Relaxed structures: amorphous Hf64Sc28Al8 oxynitride with 22% N

A learned potential made each cell by melting and quenching, and DFT then relaxed it at 0 K.

A cell of the glass, with its volume free (Al3Hf25N14O50Sc11), relaxed in r2SCAN+rVV10:
103
Lattice="10.901 0 0 0 10.901 0 0 0 10.901" pbc="T T T"
N 3.759 5.457 0.028
Hf 9.629 1.748 0.145
N 6.495 6.146 0.374
Hf 6.87 10.334 0.396
Al 9.756 4.736 0.512
Sc 4.29 1.573 0.632
O 0.377 5.765 0.577
O 8.637 8.144 0.577
O 0.424 8.981 0.716
Hf 1.918 4.436 0.75
O 8.22 0.586 1.247
Hf 5.501 4.544 1.227
O 3.184 8.164 1.28
N 5.831 8.758 1.279
N 2.879 0.079 1.402
O 9.318 3.305 1.406
Sc 10.365 7.389 1.504
O 10.652 0.888 1.718
O 5.515 0.484 1.92
O 8.974 5.803 1.901
Sc 7.254 7.211 1.932
O 1.521 3.004 2.116
O 6.879 3.305 2.158
O 4.317 2.934 2.273
O 2.637 5.304 2.387
Hf 4.273 9.71 2.429
Hf 1.509 1.083 2.625
O 5.87 5.791 2.884
Sc 8.429 4.144 3.098
Sc 9.073 0.606 3.167
Hf 2.384 7.108 3.152
N 0.31 7.33 3.345
Hf 5.864 2.064 3.395
O 9.235 9.464 3.553
O 2.21 9.293 3.709
O 7.199 0.62 4.041
Sc 2.352 3.952 3.956
O 4.229 7.79 3.997
O 7.124 7.806 4.063
O 0.037 0.35 4.226
O 9.307 2.511 4.18
Al 5.697 6.805 4.266
Hf 0.237 9.184 4.346
O 4.563 10.307 4.348
N 2.066 1.808 4.52
O 6.819 3.631 4.692
O 0.506 3.967 4.83
O 9.003 5.069 4.936
N 2.081 6.077 4.858
Al 8.368 8.671 4.887
Hf 10.841 5.969 5.035
N 5.143 1.865 5.36
Hf 0.156 2.076 5.438
O 9.86 7.922 5.601
Hf 3.335 9.063 5.582
Hf 6.096 10.827 5.661
N 3.367 3.93 5.809
O 5.763 6.019 5.805
Hf 8.433 3.343 5.99
Hf 3.283 1.865 6.143
O 1.26 9.182 6.144
O 7.86 9.784 6.127
Hf 5.38 3.966 6.205
O 9.169 1.468 6.483
O 5.196 9.116 6.609
Hf 2.544 5.585 6.795
O 3.297 7.476 6.897
O 3.252 10.734 6.859
N 0.493 6.09 7.112
O 10.005 3.71 7.222
O 1.235 1.707 7.259
Sc 5.239 7.224 7.384
O 6.99 3.544 7.452
N 6.341 0.499 7.644
Hf 10.877 8.029 7.555
O 10.18 10.038 7.696
Hf 8.416 0.092 7.804
Sc 1.335 10.506 7.848
O 4.481 5.325 7.857
O 4.43 2.562 7.967
O 1.913 4.23 8.522
Sc 4.577 10.437 8.497
Hf 10.682 4.786 8.633
Hf 6.394 2.179 8.924
O 9.484 7.668 8.876
O 6.118 7.549 9.111
N 1.127 8.857 9.059
Hf 1.376 2.123 9.317
O 2.644 0.322 9.393
O 8.308 1.72 9.383
Hf 3.979 4.109 9.376
O 3.948 8.891 9.7
O 8.108 10.024 9.666
O 0.046 0.624 9.846
O 9.062 5.225 9.842
Sc 7.873 6.924 9.9
Sc 10.061 9.351 10.033
O 5.52 0.471 10.16
N 0.066 3.371 10.285
N 5.501 3.22 10.464
O 2.794 2.806 10.588
Hf 2.233 9.52 10.739
Hf 4.817 7.381 10.841

A cell of the glass, with its volume free (Al3Hf25N14O50Sc11), relaxed in r2SCAN+rVV10:
103
Lattice="10.8468 0 0 0 10.8468 0 0 0 10.8468" pbc="T T T"
N 8.224 9.44 0.189
O 3.005 3.278 0.372
N 10.499 7.301 0.447
N 5.615 8.679 0.43
Hf 3.871 7.537 0.776
Sc 1.451 1.804 0.94
O 7.56 6.059 0.865
O 5.91 4.05 1.022
O 8.497 2.077 1.249
Hf 10.041 9.341 1.344
Sc 0.533 5.426 1.451
O 2.445 5.947 1.464
Sc 6.482 2.19 1.626
O 0.118 0.29 1.716
Al 6.892 9.513 1.767
O 5.484 0.182 1.929
O 0.481 3.382 1.888
Hf 3.992 4.288 1.851
O 4.767 6.163 2.213
O 4.749 2.583 2.582
O 3.34 8.293 2.626
N 8.483 10.077 2.718
N 2.214 1.585 2.82
Hf 6.877 6.426 2.798
Al 3.998 1.077 2.866
Sc 9.019 1.191 3.03
O 0.295 8.848 3.015
N 6.417 8.408 3.248
O 0.738 5.756 3.437
O 7.177 2.01 3.544
Hf 1.245 10.696 3.486
Hf 2.695 6.492 3.589
N 8.814 6.543 3.567
N 2.963 4.358 3.74
Hf 0.966 3.105 3.789
O 3.451 10.609 3.91
O 10.77 1.266 4.153
Hf 4.662 8.992 4.159
Hf 10.509 7.334 4.321
N 6.511 5.232 4.363
O 9.9 3.491 4.61
Hf 7.852 9.406 4.604
O 4.229 7.154 4.947
Sc 8.491 4.954 4.952
O 1.698 7.697 4.997
O 8.465 0.515 5.24
N 6.019 10.303 5.214
O 4.482 1.993 5.276
Hf 6.52 1.45 5.381
O 1.415 10.555 5.493
Hf 3.438 3.739 5.58
N 9.531 8.649 5.649
O 1.809 2.535 5.808
Sc 3.123 0.573 5.975
Sc 9.568 2.047 6.026
O 10.277 6.107 6.076
Hf 5.897 6.223 6.063
O 2.374 5.51 6.339
O 3.824 9.476 6.254
O 6.956 8.122 6.352
O 7.682 2.712 6.608
O 4.829 4.632 6.673
O 7.739 5.664 6.745
Hf 2.847 7.708 6.726
Sc 0.034 9.799 6.681
Hf 8.796 7.335 7.141
Hf 5.683 9.643 7.264
O 10.472 3.492 7.429
O 10.424 0.72 7.472
O 5.929 0.924 7.452
Hf 0.673 5.219 7.471
N 4.6 7.152 7.613
O 1.581 9.041 7.854
O 2.731 1.047 8.06
Hf 0.991 2.192 8.106
O 9.811 8.79 8.287
N 2.336 3.754 8.448
Hf 3.78 5.389 8.381
Hf 6.826 2.463 8.519
O 1.899 6.584 8.516
O 10.17 6.363 8.621
O 7.215 9.565 8.644
O 4.442 9.933 8.928
N 5.206 3.818 9.012
O 8.408 1.423 9.276
O 7.454 6.907 9.285
Sc 2.551 10.178 9.289
Hf 9.034 10.363 9.369
Hf 0.608 7.941 9.539
Hf 3.729 2.483 9.558
O 7.887 4.031 9.633
O 0.371 1.956 9.981
Al 6.969 8.452 10.051
O 5.729 1.598 10.233
O 0.039 9.873 10.249
Hf 6.263 5.142 10.269
O 4.405 6.028 10.289
Hf 9.105 6.107 10.399
Sc 9.38 2.804 10.519
O 2.424 8.462 10.494
Sc 5.006 10.674 10.742
O 3.108 0.668 10.758
O 10.25 4.591 10.802

A cell of the glass, with its volume free (Al3Hf25N14O50Sc11), relaxed in r2SCAN+rVV10:
103
Lattice="10.7806 0 0 0 10.7806 0 0 0 10.7806" pbc="T T T"
N 9.15 5.758 0.024
O 10.093 8.306 0.015
Sc 6.64 1.456 0.07
O 8.149 3.066 0.097
Sc 0.828 9.75 0.299
O 5.275 10.627 0.319
N 4.904 2.543 0.431
Hf 7.276 4.969 0.37
Sc 10.13 3.884 0.467
Hf 6.112 8.676 0.797
N 2.486 0.31 0.858
O 6.346 6.671 1.032
O 1.662 7.944 1.007
N 7.853 9.932 1.092
O 0.658 5.085 1.372
Hf 10.524 6.873 1.485
O 4.111 8.989 1.643
Hf 9.099 0.741 1.677
Al 4.063 10.739 1.683
O 2.281 2.766 1.848
O 3.569 6.402 1.765
O 10.23 2.477 2.064
N 0.026 10.468 2.115
O 7.055 1.573 2.198
O 6.402 4.439 2.159
Sc 2.443 4.728 2.159
Hf 5.308 2.774 2.509
Hf 1.482 0.993 2.638
O 9.246 5.211 2.73
Sc 5.386 6.174 2.739
O 9.201 7.914 2.71
O 6.276 8.463 2.858
Al 7.925 9.15 2.898
Hf 2.756 8.07 2.962
O 4.239 0.975 3.087
N 0.901 7.276 3.444
O 8.704 10.625 3.543
N 4.102 4.213 3.669
N 2.161 9.988 3.68
Hf 10.233 3.625 3.802
Sc 0.037 9.2 3.838
O 1.271 4.665 3.949
Hf 8.579 6.478 4.171
Sc 7.404 1.061 4.492
O 6.189 2.583 4.452
N 6.601 6.145 4.529
N 3.998 7.532 4.544
N 0.911 2.139 4.663
O 7.813 8.542 4.71
O 8.963 2.367 4.789
Hf 3.651 10.731 4.877
Hf 2.643 3.584 5.069
Hf 5.865 4.364 5.202
Hf 5.859 8.172 5.199
N 9.618 5.025 5.347
Hf 0.643 6.327 5.292
O 5.613 10.303 5.252
O 9.883 7.626 5.403
O 3.566 1.864 5.635
O 10.644 10.098 5.719
Hf 10.293 1.324 6.038
O 8.267 0.33 6.302
O 4.28 4.546 6.383
O 1.882 4.965 6.416
Hf 8.87 9.091 6.456
Hf 3.368 6.552 6.595
N 1.663 7.644 6.557
O 2.754 10.428 6.641
O 6.868 4.2 6.944
O 5.231 7.231 6.943
Hf 8.887 4.481 7.144
O 7.013 8.887 7.257
Hf 1.113 9.388 7.454
Sc 6.565 0.203 7.59
Hf 3.636 1.326 7.633
O 9.612 2.594 7.664
O 0.546 0.761 7.766
O 5.514 2.041 7.794
O 8.244 6.388 7.905
O 10.508 5.189 8.09
Sc 5.106 4.003 8.242
N 9.938 8.824 8.188
O 4.736 10.405 8.255
O 3.183 3.201 8.49
Hf 6.457 7.162 8.533
O 3.389 6.002 8.554
Sc 1.65 4.707 8.678
Al 10.536 1.716 9.017
Hf 9.947 6.874 9.166
O 7.481 0.443 9.259
O 2.759 0.919 9.335
O 1.963 9.104 9.316
O 6.194 5.281 9.432
O 1.086 6.424 9.729
O 0.654 3.029 9.845
O 7.29 8.286 9.875
Sc 8.711 9.714 9.911
Hf 3.709 9.942 9.866
O 4.614 8.003 9.973
O 10.067 0.566 10.368
Hf 2.939 6.717 10.514
Hf 2.92 2.493 10.688
O 2.844 4.656 10.729

A cell of the glass, with its volume free (Al3Hf24N14O48Sc11), relaxed in r2SCAN+rVV10:
100
Lattice="10.8549 0 0 0 10.8549 0 0 0 10.8549" pbc="T T T"
O 5.08 0.663 0.068
Al 1.244 2.634 0.135
O 9.86 5.715 0.12
Hf 10.136 10.776 0.106
O 1.556 4.391 0.183
Hf 9.176 3.703 0.315
Sc 6.481 1.971 0.383
Hf 3.146 0.335 0.492
O 4.067 9.254 0.486
Sc 5.85 5.295 0.605
N 10.318 8.719 0.609
O 6.022 7.472 0.748
O 8.011 0.207 0.807
Hf 8.348 7.036 0.793
Hf 6.268 9.861 0.991
N 2.037 7.401 1.07
O 4.087 4.334 1.256
Hf 0.636 5.949 1.379
N 2.198 1.914 1.505
O 7.775 2.921 1.723
O 7.846 8.65 2.036
N 7.295 5.755 2.102
O 10.037 4.151 2.198
O 6.237 0.856 2.301
Hf 3.363 8.451 2.284
N 10.193 0.14 2.445
O 2.775 10.435 2.405
O 10.03 6.874 2.552
Hf 9.791 8.907 2.581
Hf 8.293 0.988 2.838
Hf 2.987 3.393 2.773
O 1.715 5.162 2.902
O 5.313 9.293 2.877
Hf 1.193 0.822 3.008
Sc 6.29 7.338 3.048
O 4.275 6.852 3.218
Hf 7.864 4.276 3.386
O 4.111 1.999 3.688
N 1.266 2.625 3.883
Hf 5.284 0.351 3.985
O 2.251 8.369 4.033
Sc 0.157 4.368 4.094
O 8.556 2.432 4.293
O 6.201 4.19 4.375
Hf 2.668 6.308 4.434
N 7.573 10.766 4.471
O 7.543 7.56 4.616
O 10.388 8.738 4.588
O 3.314 4.386 4.69
O 9.096 5.147 4.789
O 1.328 0.11 4.965
O 0.785 6.274 5.129
Al 1.137 9.21 5.15
Hf 9.42 7.151 5.443
N 5.877 1.583 5.573
Hf 4.808 3.312 5.563
Al 7.698 1.506 5.651
O 4.77 9.933 5.717
Sc 7.047 9.208 5.786
Hf 1.476 2.045 5.883
O 0.271 3.665 6.06
O 3.295 6.735 6.307
Sc 9.313 4.186 6.635
N 3.301 1.834 6.78
O 8.582 8.389 6.843
O 1.52 8.661 6.754
Hf 5.034 0.546 7.135
O 10.188 6.146 7.07
Sc 3.544 8.735 7.132
N 8.182 2.485 7.167
N 5.316 4.15 7.366
Sc 1.349 6.61 7.439
O 6.857 10.516 7.362
O 0.477 1.394 7.563
O 7.849 5.37 7.631
Hf 4.448 5.906 7.767
O 5.309 7.779 7.781
O 3.729 10.384 8.315
O 2.657 5.11 8.401
Sc 2.141 0.779 8.491
Hf 9.575 1.795 8.622
Hf 6.988 3.812 8.558
Sc 7.984 9.356 8.643
O 9.725 4.024 8.892
Hf 9.341 6.077 8.923
O 2.915 7.871 8.926
O 0.331 7.096 9.132
N 9.36 10.726 9.122
O 8.285 7.581 9.707
O 2.639 2.249 9.827
O 4.717 5.916 9.815
Sc 4.901 8.059 9.849
O 7.884 2.423 9.895
O 6.392 9.437 9.922
O 5.454 3.426 10.143
Hf 3.43 4.183 10.079
O 7.587 5.033 10.304
Hf 1.358 8.403 10.277
N 1.48 10.52 10.292
N 10.42 2.092 10.677

A cell of the glass, with its volume free (Al3Hf24N13O48Sc10), relaxed in r2SCAN+rVV10:
98
Lattice="10.7383 0 0 0 10.7383 0 0 0 10.7383" pbc="T T T"
Sc 0.605 1.336 0.029
O 9.298 0.587 0.115
O 5.751 7.303 0.148
O 0.952 10.089 0.133
O 1.877 6.058 0.187
Hf 3.005 9.737 0.331
Hf 3.765 2.804 0.398
O 7.889 8.852 0.591
Hf 0.772 4.462 0.685
O 7.682 5.015 0.709
Hf 9.867 9.431 0.691
O 10.303 2.833 0.99
Hf 8.6 6.747 0.962
O 5.096 9.776 1.092
O 5.254 4.004 1.398
N 10.2 5.66 1.613
O 2.535 3.862 1.868
N 7.202 2.006 2.035
O 4.056 6.668 2.043
O 3.918 1.588 2.071
O 0.963 0.975 2.183
Sc 9.211 1.649 2.202
Sc 5.891 7.976 2.2
O 9.895 8.156 2.278
O 2.438 9.266 2.296
Sc 7.142 4.035 2.415
Hf 5.757 0.664 2.451
O 9.635 10.439 2.722
N 7.727 7.067 2.912
O 6.824 9.7 2.986
Hf 4.133 4.752 3.114
Hf 2.176 2.181 3.275
Hf 10.126 6.364 3.459
Hf 0.897 10.065 3.468
Hf 3.034 7.675 3.604
O 8.821 4.703 3.804
Hf 8.502 9.035 3.771
O 5.99 4.844 3.909
O 0.943 7.79 3.878
O 0.731 3.449 3.989
O 4.893 8.291 3.965
O 8.982 1.947 4.298
N 2.96 5.855 4.374
N 5.598 0.808 4.475
N 3.49 3.246 4.543
N 2.107 0.593 4.642
Sc 7.416 5.917 4.865
O 9.149 7.504 5.121
Hf 9.707 3.506 5.286
O 0.25 5.675 5.343
Sc 5.655 9.581 5.256
O 10.601 9.685 5.301
Hf 1.983 4.475 5.407
Sc 7.442 1.249 5.477
O 2.63 8.54 5.572
N 7.694 9.909 5.582
Hf 4.326 1.777 5.752
Hf 0.605 7.7 5.99
Al 2.616 10.258 5.993
O 8.22 4.507 6.253
O 6.743 7.254 6.265
O 0.534 3.001 6.515
N 4.303 10.419 6.749
Sc 10.708 0.393 6.949
N 5.884 2.507 6.853
O 8.696 1.982 6.951
Hf 8.412 8.527 6.993
O 2.63 4.648 7.331
O 1.564 10.038 7.406
Al 7.387 3.531 7.491
O 1.788 7.106 7.534
O 10.099 7.608 7.603
N 3.243 2.183 7.766
Al 6.202 6.682 7.865
O 9.233 10.212 7.949
Hf 4.436 3.962 8.015
Hf 3.259 8.484 7.956
O 4.524 7.007 8.161
Hf 1.396 3.204 8.307
N 6.332 4.922 8.253
Hf 4.663 0.824 8.633
O 7.188 8.03 8.592
O 0.045 1.595 8.765
Hf 8.575 1.155 9
O 6.742 0.23 9.187
O 7.893 3.007 9.178
O 0.409 4.832 9.287
Hf 0.808 6.89 9.318
O 4.474 9.605 9.297
O 5.227 2.538 9.675
O 4.004 4.626 9.899
N 2.513 8.154 9.85
Hf 6.318 9.107 10.103
Sc 6.484 4.12 10.18
O 3.328 0.857 10.308
O 1.855 2.907 10.333
O 10.002 7.704 10.356
Sc 3.809 6.506 10.631

A cell of the glass, with its volume free (Al3Hf24N14O48Sc11), relaxed in r2SCAN+rVV10:
100
Lattice="10.8024 0 0 0 10.8024 0 0 0 10.8024" pbc="T T T"
O 7.964 7.029 0.053
N 8.118 9.565 0.349
O 9.36 1.196 0.369
O 8.125 3.795 0.354
O 5.175 4.036 0.391
O 10.425 5.089 0.42
N 5.118 8.845 0.412
N 6.287 1.318 0.571
Sc 10.218 3.226 1.009
Hf 3.844 7.254 0.996
N 1.997 8.072 0.988
Sc 0.361 6.79 1.103
Hf 4.789 0.035 1.322
Hf 6.923 8.216 1.375
Sc 9.738 10.279 1.481
N 3.167 5.266 1.646
N 2.616 10.541 1.621
O 1.204 2.964 1.88
Sc 7.508 2.079 2.122
O 5.665 6.645 2.081
O 10.575 8.471 2.213
Hf 5.176 4.742 2.349
Hf 2.103 1.523 2.699
O 4.145 1.591 2.723
O 9.27 2.892 2.748
O 8.614 0.397 2.819
O 0.445 0.23 2.879
Hf 1.686 9.169 2.905
O 6.707 3.726 3.002
O 8.113 8.392 3.059
N 5.619 9.696 3.087
N 0.258 6.041 3.23
O 3.198 7.599 3.405
Hf 2.316 5.695 3.508
O 6.646 1.312 3.947
Hf 10.095 1.675 4.018
Hf 9.827 7.62 4.031
O 4.269 4.639 4.134
Hf 7.508 10.159 4.14
Sc 4.737 0.658 4.39
O 1.451 1.934 4.543
Hf 4.676 8.418 4.663
O 0.375 8.916 4.678
O 3.175 10.027 4.708
Sc 6.513 3.155 4.947
Al 0.008 4.88 4.909
O 9.158 0.444 5.286
N 1.807 4.879 5.273
N 10.132 3.232 5.477
O 8.55 8.823 5.529
O 6.132 7.394 5.608
O 4.767 2.261 5.663
O 10.061 6.345 5.701
O 5.988 10.12 5.733
Hf 3.437 3.922 5.982
O 7.437 4.634 5.993
Al 0.84 2.108 6.269
O 3.454 8.017 6.297
O 0.941 0.262 6.414
O 7.345 2.071 6.431
Hf 10.123 9.865 6.406
Hf 2.445 9.676 6.824
Sc 7.01 8.693 6.989
Sc 5.914 0.999 7.206
N 4.459 5.153 7.181
Hf 6.316 5.804 7.214
N 2.233 2.77 7.301
Hf 8.694 3.362 7.264
O 0.666 8.566 7.325
O 3.893 0.151 7.457
O 10.477 2.2 7.717
Hf 10.613 6.665 7.664
Sc 3.441 6.752 8.04
O 8.58 7.598 7.972
O 1.615 5.837 8.171
O 5.626 7.641 8.171
N 9.926 4.826 8.278
O 9.345 10.261 8.308
O 6.565 10.241 8.452
Hf 1.003 3.887 8.611
O 5.23 2.217 8.672
N 7.213 4.702 8.723
Hf 3.278 1.69 8.808
O 2.943 8.779 8.842
O 8.127 2.034 8.967
O 1.576 0.519 9.149
Sc 4.907 9.313 9.193
Hf 10.396 1.019 9.39
Hf 9.165 8.628 9.674
O 2.756 3.457 9.801
O 10.465 7.152 9.811
Hf 6.563 3.202 9.935
Hf 8.78 5.387 10.005
Sc 7.529 0.416 10.097
O 0.3 2.746 10.082
O 3.796 6.249 10.051
O 3.899 0.175 10.184
Hf 2.088 9.788 10.513
O 0.001 9.857 10.484
Al 3.56 4.629 10.761
